Relaxed surfaces of TiMoB (Cmcm)

Miller indices refer to the conventional cell with roughly a = 3.2 Å, b = 14.8 Å, c = 3.1 Å. A slab's termination, or an adsorbate's site, needn't be the most stable one. Unless it was free, the lattice is the bulk crystal's, which may come from another functional.

A (010) slab (2 B, 2 Mo and 2 Ti atoms), relaxed in RPBE with the first 4 atoms held:
6
Lattice="3.108 0 0 0 3.2312 0 0 0 20.4253" pbc="T T F"
Ti 0.777 0 6.207
B 2.331 1.616 6.912
B 0.777 1.616 7.85
Ti 2.331 0 8.65
Mo 0.777 1.616 10.364
Mo 2.331 0 11.713

A (010) slab with H added as an adsorbate (8 B, 1 H, 8 Mo and 8 Ti atoms), relaxed in RPBE with the first 8 atoms held:
25
Lattice="0 6.4623 0 -6.2161 -3.2312 0 0 0 20.4253" pbc="T T F"
Mo -3.885 0 6.213
Mo -0.777 0 6.213
Mo -3.885 3.231 6.213
Mo -0.777 3.231 6.213
Mo -5.439 -1.616 7.562
Mo -5.439 1.616 7.562
Mo -2.331 1.616 7.562
Mo -2.331 4.847 7.562
Ti -3.885 0 9.25
Ti -0.771 0 9.277
Ti -3.885 3.231 9.278
Ti -0.782 3.231 9.277
B -5.445 -1.614 10.084
B -5.446 1.614 10.084
B -2.324 1.613 10.083
B -2.324 4.849 10.084
B -3.885 -1.575 10.971
B -3.886 1.575 10.971
B -0.777 1.616 11.037
B -0.777 4.846 11.037
Ti -5.439 0 11.708
Ti -2.331 0 11.707
Ti -5.323 3.231 11.784
Ti -2.448 3.231 11.783
H -3.885 3.23 13.115

A (010) slab with H added as an adsorbate (8 B, 1 H, 8 Mo and 8 Ti atoms), relaxed in RPBE with the first 16 atoms held:
25
Lattice="0 6.4623 0 -6.2161 -3.2312 0 0 0 20.4253" pbc="T T F"
Ti -5.439 0 6.207
Ti -2.331 0 6.207
Ti -5.439 3.231 6.207
Ti -2.331 3.231 6.207
B -3.885 -1.616 6.912
B -3.885 1.616 6.912
B -0.777 1.616 6.912
B -0.777 4.847 6.912
B -5.439 -1.616 7.85
B -5.439 1.616 7.85
B -2.331 1.616 7.85
B -2.331 4.847 7.85
Ti -3.885 0 8.65
Ti -0.777 0 8.65
Ti -3.885 3.231 8.65
Ti -0.777 3.231 8.65
Mo -5.439 -1.588 10.362
Mo -5.439 1.589 10.363
Mo -2.332 1.615 10.357
Mo -2.33 4.847 10.357
Mo -3.747 -0.002 11.718
Mo -0.915 3.229 11.718
Mo -0.649 0 11.766
Mo -4.013 3.231 11.766
H -5.439 3.232 13.029

A (010) slab with H added as an adsorbate (8 B, 1 H, 8 Mo and 8 Ti atoms), relaxed in RPBE with the first 16 atoms held:
25
Lattice="0 6.4623 0 -6.2161 -3.2312 0 0 0 20.4253" pbc="T T F"
Ti -5.439 0 6.207
Ti -2.331 0 6.207
Ti -5.439 3.231 6.207
Ti -2.331 3.231 6.207
B -3.885 -1.616 6.912
B -3.885 1.616 6.912
B -0.777 1.616 6.912
B -0.777 4.847 6.912
B -5.439 -1.616 7.85
B -5.439 1.616 7.85
B -2.331 1.616 7.85
B -2.331 4.847 7.85
Ti -3.885 0 8.65
Ti -0.777 0 8.65
Ti -3.885 3.231 8.65
Ti -0.777 3.231 8.65
Mo -5.439 -1.616 10.352
Mo -5.439 1.616 10.373
Mo -2.324 1.616 10.365
Mo -2.338 4.847 10.365
Mo -3.882 -0.008 11.723
Mo -0.78 0.008 11.723
Mo -3.882 3.239 11.723
Mo -0.78 3.223 11.723
H -5.439 -1.616 12.307
